Relaxed structures from a DFT study of SiH3I adsorbed on Si-terminated NbSi2(10-12)

They can include metastable forms and reference structures, such as a clean host or a free molecule. Learned potentials proposed many of the starting structures, and made any amorphous part.

A slab (H3INb27Si61), relaxed in rev-vdW-DF2 with the first 45 atoms held:
92
Lattice="14.3393 0 0 -4.658 10.7008 0 0 0 25" pbc="T T F"
Si 10.837 1.617 6
Si 6.56 2.243 6.037
Si -0.275 5.184 6
Si 9.787 5.81 6.037
Si 2.952 8.751 6
Si -1.325 9.377 6.037
Si 13.782 0.504 6.487
Si 2.67 4.071 6.487
Si 5.897 7.638 6.487
Nb 8.364 0.541 6.881
Si 4.105 1.081 6.863
Nb 11.592 4.108 6.881
Si 7.332 4.648 6.863
Nb 0.479 7.674 6.881
Si 10.559 8.215 6.863
Nb 0.284 2.986 7.313
Nb 3.511 6.553 7.313
Nb 6.738 10.12 7.313
Nb 1.702 0.082 7.744
Nb 4.929 3.648 7.744
Nb 8.156 7.215 7.744
Si 9.119 3.031 7.763
Si -1.993 6.598 7.763
Si 1.234 10.165 7.763
Si 12.238 1.901 8.138
Si 1.126 5.468 8.138
Si 4.353 9.035 8.138
Si 6.803 2.023 8.588
Si 2.526 2.649 8.626
Si 10.03 5.59 8.588
Si 5.753 6.216 8.626
Si -1.082 9.157 8.588
Si 8.981 9.783 8.626
Si 9.748 0.911 9.076
Si -1.364 4.478 9.076
Si 1.863 8.045 9.076
Nb 4.331 0.947 9.47
Si 0.071 1.487 9.451
Nb 7.558 4.514 9.47
Si 3.298 5.054 9.451
Nb 10.785 8.081 9.47
Si 6.525 8.621 9.451
Nb 10.589 3.393 9.901
Nb -0.523 6.96 9.901
Nb 2.704 10.526 9.901
Nb 11.999 0.497 10.306
Si 5.081 3.419 10.324
Nb 0.894 4.059 10.31
Si 8.31 6.987 10.324
Nb 4.121 7.625 10.309
Si -2.782 10.56 10.345
Si 8.219 2.304 10.709
Si 11.448 5.872 10.711
Si 0.325 9.443 10.722
Si 12.83 3.076 11.183
Si 1.72 6.634 11.182
Si 9.156 9.542 11.195
Si 4.952 10.204 11.177
Si 2.719 2.411 11.257
Si 5.953 5.994 11.256
Si 5.7 1.313 11.722
Si 8.937 4.891 11.707
Si -2.185 8.464 11.736
Nb 0.288 1.379 12.025
Nb 3.535 4.95 12.033
Nb 6.76 8.514 12.033
Si 10.463 1.898 12.209
Si -0.655 5.463 12.208
Si 2.596 9.013 12.191
Nb 6.589 3.767 12.409
Nb 9.808 7.333 12.415
Nb 3.345 0.203 12.493
Si 12.276 0.212 12.94
Nb 7.971 0.884 12.861
Si 1.143 3.768 12.946
Nb 11.19 4.454 12.867
Si 4.389 7.355 12.948
Nb 0.084 8.007 12.864
Si 4.222 2.681 13.18
Si 7.435 6.203 13.207
Si -3.809 9.782 13.168
Si 12.772 2.575 13.574
Si 8.924 3.294 13.602
Si 1.672 6.125 13.576
Si -2.184 6.845 13.609
Si 4.934 9.735 13.57
Si 1.102 10.379 13.58
I -1.689 10.582 15.707
H 0.176 1.593 15.899
H 2.181 3.033 15.877
Si 1.546 1.81 16.437
H 1.569 1.792 17.924

A slab (H3INb27Si61), relaxed in rev-vdW-DF2 with the first 45 atoms held:
92
Lattice="14.3393 0 0 -4.658 10.7008 0 0 0 25" pbc="T T F"
Si 10.837 1.617 6
Si 6.56 2.243 6.037
Si -0.275 5.184 6
Si 9.787 5.81 6.037
Si 2.952 8.751 6
Si -1.325 9.377 6.037
Si 13.782 0.504 6.487
Si 2.67 4.071 6.487
Si 5.897 7.638 6.487
Nb 8.364 0.541 6.881
Si 4.105 1.081 6.863
Nb 11.592 4.108 6.881
Si 7.332 4.648 6.863
Nb 0.479 7.674 6.881
Si 10.559 8.215 6.863
Nb 0.284 2.986 7.313
Nb 3.511 6.553 7.313
Nb 6.738 10.12 7.313
Nb 1.702 0.082 7.744
Nb 4.929 3.648 7.744
Nb 8.156 7.215 7.744
Si 9.119 3.031 7.763
Si -1.993 6.598 7.763
Si 1.234 10.165 7.763
Si 12.238 1.901 8.138
Si 1.126 5.468 8.138
Si 4.353 9.035 8.138
Si 6.803 2.023 8.588
Si 2.526 2.649 8.626
Si 10.03 5.59 8.588
Si 5.753 6.216 8.626
Si -1.082 9.157 8.588
Si 8.981 9.783 8.626
Si 9.748 0.911 9.076
Si -1.364 4.478 9.076
Si 1.863 8.045 9.076
Nb 4.331 0.947 9.47
Si 0.071 1.487 9.451
Nb 7.558 4.514 9.47
Si 3.298 5.054 9.451
Nb 10.785 8.081 9.47
Si 6.525 8.621 9.451
Nb 10.589 3.393 9.901
Nb -0.523 6.96 9.901
Nb 2.704 10.526 9.901
Nb 12.007 0.498 10.309
Si 5.086 3.436 10.323
Nb 0.894 4.069 10.306
Si 8.314 6.989 10.318
Nb 4.116 7.628 10.301
Si -2.799 10.562 10.317
Si 8.221 2.298 10.717
Si 11.45 5.851 10.707
Si 0.346 9.425 10.709
Si 12.838 3.07 11.167
Si 1.714 6.611 11.169
Si 4.95 10.191 11.159
Si 2.699 2.436 11.28
Si 5.946 5.998 11.256
Si 9.177 9.566 11.255
Si 5.721 1.344 11.657
Si 8.932 4.89 11.708
Si -2.136 8.455 11.71
Nb 0.298 1.373 12.034
Nb 3.524 4.945 12.041
Nb 6.756 8.514 12.051
Si 10.456 1.904 12.227
Si -0.673 5.453 12.192
Si 2.568 9.072 12.162
Nb 3.367 0.205 12.392
Nb 6.58 3.774 12.407
Nb 9.814 7.34 12.402
Si 12.263 0.287 12.942
Nb 7.944 0.878 12.876
Si 1.169 3.877 12.931
Nb 11.182 4.441 12.87
Si 4.39 7.491 12.901
Nb 0.146 8.022 12.949
Si 4.22 2.624 13.2
Si 7.432 6.207 13.206
Si -3.674 9.771 13.205
Si 12.931 2.702 13.574
Si 8.9 3.304 13.613
Si -2.278 6.824 13.611
Si 5.148 9.988 13.581
Si 2.2 6.576 13.736
Si 0.994 10.499 13.666
H 0.898 8.972 14.417
Si -0.37 6.799 15.155
H -0.434 5.328 15.41
I 2.778 6.108 16.191
H -0.49 7.524 16.459

A slab (H3INb27Si61), relaxed in rev-vdW-DF2 with the first 45 atoms held:
92
Lattice="14.3393 0 0 -4.658 10.7008 0 0 0 25" pbc="T T F"
Si 10.837 1.617 6
Si 6.56 2.243 6.037
Si -0.275 5.184 6
Si 9.787 5.81 6.037
Si 2.952 8.751 6
Si -1.325 9.377 6.037
Si 13.782 0.504 6.487
Si 2.67 4.071 6.487
Si 5.897 7.638 6.487
Nb 8.364 0.541 6.881
Si 4.105 1.081 6.863
Nb 11.592 4.108 6.881
Si 7.332 4.648 6.863
Nb 0.479 7.674 6.881
Si 10.559 8.215 6.863
Nb 0.284 2.986 7.313
Nb 3.511 6.553 7.313
Nb 6.738 10.12 7.313
Nb 1.702 0.082 7.744
Nb 4.929 3.648 7.744
Nb 8.156 7.215 7.744
Si 9.119 3.031 7.763
Si -1.993 6.598 7.763
Si 1.234 10.165 7.763
Si 12.238 1.901 8.138
Si 1.126 5.468 8.138
Si 4.353 9.035 8.138
Si 6.803 2.023 8.588
Si 2.526 2.649 8.626
Si 10.03 5.59 8.588
Si 5.753 6.216 8.626
Si -1.082 9.157 8.588
Si 8.981 9.783 8.626
Si 9.748 0.911 9.076
Si -1.364 4.478 9.076
Si 1.863 8.045 9.076
Nb 4.331 0.947 9.47
Si 0.071 1.487 9.451
Nb 7.558 4.514 9.47
Si 3.298 5.054 9.451
Nb 10.785 8.081 9.47
Si 6.525 8.621 9.451
Nb 10.589 3.393 9.901
Nb -0.523 6.96 9.901
Nb 2.704 10.526 9.901
Nb 11.999 0.497 10.306
Si 5.081 3.419 10.324
Nb 0.894 4.059 10.31
Si 8.31 6.987 10.324
Nb 4.121 7.625 10.309
Si -2.783 10.56 10.345
Si 8.219 2.304 10.709
Si 11.448 5.872 10.711
Si 0.325 9.442 10.723
Si 12.83 3.076 11.183
Si 1.72 6.634 11.182
Si 9.156 9.542 11.196
Si 4.952 10.204 11.177
Si 2.719 2.411 11.257
Si 5.953 5.995 11.256
Si 5.7 1.313 11.722
Si 8.937 4.89 11.707
Si -2.185 8.463 11.736
Nb 0.288 1.379 12.025
Nb 3.535 4.95 12.032
Nb 6.76 8.514 12.033
Si 10.463 1.898 12.209
Si -0.656 5.463 12.208
Si 2.596 9.013 12.191
Nb 6.588 3.767 12.409
Nb 9.808 7.333 12.415
Nb 3.345 0.203 12.494
Si 12.275 0.212 12.94
Nb 7.971 0.884 12.861
Si 1.143 3.768 12.947
Nb 11.19 4.453 12.867
Si 4.389 7.356 12.947
Nb 0.084 8.007 12.865
Si 4.222 2.68 13.181
Si 7.435 6.203 13.207
Si -3.808 9.782 13.168
Si 12.774 2.576 13.575
Si 8.923 3.294 13.602
Si 1.672 6.125 13.575
Si -2.184 6.844 13.609
Si 4.934 9.736 13.571
Si 1.102 10.379 13.581
I -1.688 10.578 15.706
H 0.166 1.573 15.891
H 2.164 3.023 15.895
Si 1.531 1.792 16.44
H 1.541 1.763 17.927

A slab (H3INb27Si61), relaxed in rev-vdW-DF2 with the first 45 atoms held:
92
Lattice="14.3393 0 0 -4.658 10.7008 0 0 0 25" pbc="T T F"
Si 10.837 1.617 6
Si 6.56 2.243 6.037
Si -0.275 5.184 6
Si 9.787 5.81 6.037
Si 2.952 8.751 6
Si -1.325 9.377 6.037
Si 13.782 0.504 6.487
Si 2.67 4.071 6.487
Si 5.897 7.638 6.487
Nb 8.364 0.541 6.881
Si 4.105 1.081 6.863
Nb 11.592 4.108 6.881
Si 7.332 4.648 6.863
Nb 0.479 7.674 6.881
Si 10.559 8.215 6.863
Nb 0.284 2.986 7.313
Nb 3.511 6.553 7.313
Nb 6.738 10.12 7.313
Nb 1.702 0.082 7.744
Nb 4.929 3.648 7.744
Nb 8.156 7.215 7.744
Si 9.119 3.031 7.763
Si -1.993 6.598 7.763
Si 1.234 10.165 7.763
Si 12.238 1.901 8.138
Si 1.126 5.468 8.138
Si 4.353 9.035 8.138
Si 6.803 2.023 8.588
Si 2.526 2.649 8.626
Si 10.03 5.59 8.588
Si 5.753 6.216 8.626
Si -1.082 9.157 8.588
Si 8.981 9.783 8.626
Si 9.748 0.911 9.076
Si -1.364 4.478 9.076
Si 1.863 8.045 9.076
Nb 4.331 0.947 9.47
Si 0.071 1.487 9.451
Nb 7.558 4.514 9.47
Si 3.298 5.054 9.451
Nb 10.785 8.081 9.47
Si 6.525 8.621 9.451
Nb 10.589 3.393 9.901
Nb -0.523 6.96 9.901
Nb 2.704 10.526 9.901
Nb 12.007 0.497 10.312
Si 5.082 3.424 10.319
Nb 0.893 4.064 10.314
Si 8.312 6.994 10.318
Nb 4.122 7.627 10.309
Si -2.797 10.57 10.316
Si 8.219 2.304 10.707
Si 11.451 5.868 10.743
Si 0.337 9.44 10.707
Si 12.833 3.081 11.172
Si 5.957 6.002 11.249
Si 1.724 6.636 11.18
Si 9.182 9.57 11.249
Si 4.953 10.198 11.179
Si 2.732 2.438 11.254
Si 5.705 1.33 11.713
Si 8.954 4.905 11.712
Si -2.163 8.483 11.674
Nb 0.318 1.383 12.029
Nb 3.54 4.953 12.037
Nb 6.769 8.516 12.036
Si 10.479 1.882 12.211
Si -0.65 5.474 12.239
Si 2.577 9.031 12.21
Nb 3.359 0.213 12.405
Nb 6.584 3.777 12.396
Nb 9.812 7.356 12.406
Nb 7.963 0.87 12.859
Si 1.164 3.803 12.948
Nb 11.208 4.451 12.944
Si 4.392 7.351 12.945
Nb 0.086 8.03 12.865
Si 12.281 0.2 12.953
Si 4.197 2.638 13.214
Si 7.428 6.205 13.205
Si -3.68 9.776 13.202
Si 12.86 2.57 13.532
Si 8.879 3.243 13.524
Si 1.708 6.183 13.577
Si -2.191 6.951 13.575
Si 4.909 9.714 13.573
Si 1.031 10.431 13.606
H 10.316 1.703 15.878
I 11.028 4.887 16.005
H 12.638 2.123 16.619
Si 11.207 2.503 16.761
H 10.768 2.485 18.183

A slab (H3INb27Si61), relaxed in rev-vdW-DF2 with the first 45 atoms held:
92
Lattice="14.3393 0 0 -4.658 10.7008 0 0 0 25" pbc="T T F"
Si 10.837 1.617 6
Si 6.56 2.243 6.037
Si -0.275 5.184 6
Si 9.787 5.81 6.037
Si 2.952 8.751 6
Si -1.325 9.377 6.037
Si 13.782 0.504 6.487
Si 2.67 4.071 6.487
Si 5.897 7.638 6.487
Nb 8.364 0.541 6.881
Si 4.105 1.081 6.863
Nb 11.592 4.108 6.881
Si 7.332 4.648 6.863
Nb 0.479 7.674 6.881
Si 10.559 8.215 6.863
Nb 0.284 2.986 7.313
Nb 3.511 6.553 7.313
Nb 6.738 10.12 7.313
Nb 1.702 0.082 7.744
Nb 4.929 3.648 7.744
Nb 8.156 7.215 7.744
Si 9.119 3.031 7.763
Si -1.993 6.598 7.763
Si 1.234 10.165 7.763
Si 12.238 1.901 8.138
Si 1.126 5.468 8.138
Si 4.353 9.035 8.138
Si 6.803 2.023 8.588
Si 2.526 2.649 8.626
Si 10.03 5.59 8.588
Si 5.753 6.216 8.626
Si -1.082 9.157 8.588
Si 8.981 9.783 8.626
Si 9.748 0.911 9.076
Si -1.364 4.478 9.076
Si 1.863 8.045 9.076
Nb 4.331 0.947 9.47
Si 0.071 1.487 9.451
Nb 7.558 4.514 9.47
Si 3.298 5.054 9.451
Nb 10.785 8.081 9.47
Si 6.525 8.621 9.451
Nb 10.589 3.393 9.901
Nb -0.523 6.96 9.901
Nb 2.704 10.526 9.901
Nb 12.006 0.494 10.309
Si 5.088 3.435 10.317
Nb 0.894 4.066 10.314
Si 8.308 6.991 10.318
Nb 4.119 7.63 10.313
Si -2.801 10.561 10.317
Si 8.222 2.306 10.707
Si 11.446 5.869 10.708
Si 0.339 9.436 10.741
Si 2.726 2.437 11.248
Si 12.838 3.066 11.182
Si 1.72 6.65 11.174
Si 9.182 9.569 11.249
Si 4.951 10.203 11.178
Si 5.96 6.004 11.253
Si 5.722 1.347 11.676
Si 8.933 4.896 11.712
Si -2.157 8.468 11.711
Nb 0.313 1.382 12.036
Nb 3.544 4.949 12.028
Nb 6.767 8.52 12.037
Si 10.463 1.897 12.211
Si -0.638 5.457 12.219
Si 2.579 9.038 12.237
Nb 3.358 0.222 12.4
Nb 6.586 3.779 12.405
Nb 9.809 7.343 12.395
Si 12.277 0.22 12.946
Nb 7.967 0.893 12.864
Nb 11.191 4.439 12.861
Si 4.395 7.365 12.944
Nb 0.096 8.022 12.948
Si 1.169 3.76 12.954
Si 4.206 2.64 13.201
Si 7.426 6.204 13.214
Si -3.679 9.772 13.201
Si 1.732 6.121 13.532
Si -2.244 6.819 13.54
Si 12.795 2.583 13.577
Si 8.916 3.295 13.605
Si 4.934 9.75 13.573
Si 1.027 10.506 13.574
I -0.22 8.18 16.008
H 3.029 8.289 15.957
Si 2.034 8.886 16.888
H 2.092 10.37 16.909
H 2.131 8.315 18.258
